Relaxed structures from a DFT study of a vacancy of Ru in RuAl (Pm-3m)

They can include metastable forms and reference structures, such as a clean host or a free molecule. Learned potentials proposed many of the starting structures, and made any amorphous part.

A periodic cell (Al64Ru63), relaxed in PBEsol:
127
Lattice="11.9032 0 0 0 11.9032 0 0 0 11.9032" pbc="T T T"
Ru 5.952 0.002 0
Ru 8.928 0.002 -0.001
Ru 0 2.979 0.001
Ru 2.962 2.963 0
Ru 5.952 2.981 0
Ru 8.943 2.964 0.001
Ru 0 5.954 0
Ru 2.979 5.953 0
Ru 5.952 5.954 0
Ru 8.925 5.954 0
Ru 0.001 8.93 0
Ru 2.962 8.945 0
Ru 5.952 8.927 0
Ru 8.942 8.944 0
Al 1.489 1.489 1.488
Al 4.467 1.492 1.491
Al 7.437 1.492 1.49
Al 10.416 1.49 1.488
Al 1.491 4.469 1.49
Al 4.461 4.463 1.482
Al 7.443 4.463 1.482
Al 10.413 4.47 1.491
Al 1.491 7.438 1.489
Al 4.461 7.445 1.481
Al 7.443 7.445 1.482
Al 10.413 7.439 1.49
Al 1.489 10.419 1.489
Al 4.468 10.416 1.49
Al 7.437 10.416 1.491
Al 10.415 10.417 1.489
Ru 0 0.002 2.977
Ru 2.963 0.002 2.963
Ru 5.952 0.002 2.979
Ru 8.942 0.002 2.962
Ru 0 2.964 2.961
Ru 2.98 2.981 2.979
Ru 5.952 2.979 2.976
Ru 8.925 2.981 2.979
Ru 0.001 5.954 2.978
Ru 2.977 5.954 2.976
Ru 5.952 5.954 2.972
Ru 8.927 5.954 2.976
Ru 0.001 8.944 2.96
Ru 2.98 8.926 2.979
Ru 5.952 8.929 2.976
Ru 8.924 8.926 2.979
Al 1.491 1.492 4.467
Al 4.461 1.485 4.46
Al 7.443 1.485 4.46
Al 10.413 1.493 4.468
Al 1.483 4.463 4.46
Al 4.466 4.468 4.465
Al 7.438 4.468 4.466
Al 10.422 4.463 4.46
Al 1.482 7.445 4.46
Al 4.466 7.44 4.465
Al 7.438 7.44 4.466
Al 10.422 7.446 4.46
Al 1.49 10.415 4.467
Al 4.461 10.423 4.46
Al 7.443 10.423 4.46
Al 10.414 10.414 4.467
Ru 0 0.002 5.952
Ru 2.979 0.002 5.951
Ru 5.952 0.002 5.951
Ru 8.925 0.002 5.951
Ru 0.001 2.981 5.952
Ru 2.977 2.979 5.951
Ru 5.952 2.975 5.952
Ru 8.927 2.979 5.952
Ru 0.001 5.954 5.952
Ru 2.973 5.954 5.951
Ru 5.952 5.954 5.951
Ru 8.931 5.954 5.951
Ru 0.001 8.926 5.952
Ru 2.977 8.929 5.951
Ru 5.952 8.933 5.952
Ru 8.927 8.929 5.951
Al 1.491 1.493 7.436
Al 4.461 1.484 7.443
Al 7.443 1.484 7.443
Al 10.413 1.492 7.436
Al 1.483 4.463 7.443
Al 4.466 4.468 7.437
Al 7.438 4.468 7.437
Al 10.422 4.463 7.443
Al 1.483 7.445 7.443
Al 4.466 7.44 7.437
Al 7.438 7.44 7.437
Al 10.422 7.445 7.443
Al 1.491 10.415 7.436
Al 4.461 10.423 7.443
Al 7.443 10.423 7.443
Al 10.413 10.415 7.436
Ru 0.001 0.002 8.926
Ru 2.962 0.002 8.942
Ru 5.952 0.002 8.924
Ru 8.942 0.002 8.941
Ru 0 2.963 8.941
Ru 2.98 2.981 8.924
Ru 5.952 2.979 8.926
Ru 8.924 2.981 8.924
Ru 0.001 5.954 8.924
Ru 2.977 5.954 8.927
Ru 5.952 5.954 8.931
Ru 8.927 5.954 8.927
Ru 0.001 8.944 8.941
Ru 2.98 8.926 8.924
Ru 5.952 8.929 8.926
Ru 8.924 8.926 8.924
Al 1.488 1.491 10.415
Al 4.468 1.493 10.413
Al 7.437 1.493 10.413
Al 10.416 1.491 10.415
Al 1.491 4.469 10.413
Al 4.461 4.462 10.421
Al 7.444 4.462 10.421
Al 10.413 4.469 10.413
Al 1.491 7.438 10.413
Al 4.461 7.445 10.421
Al 7.443 7.445 10.421
Al 10.414 7.438 10.413
Al 1.489 10.417 10.414
Al 4.468 10.415 10.413
Al 7.436 10.415 10.413
Al 10.415 10.417 10.414
Ru 2.977 0.003 11.902
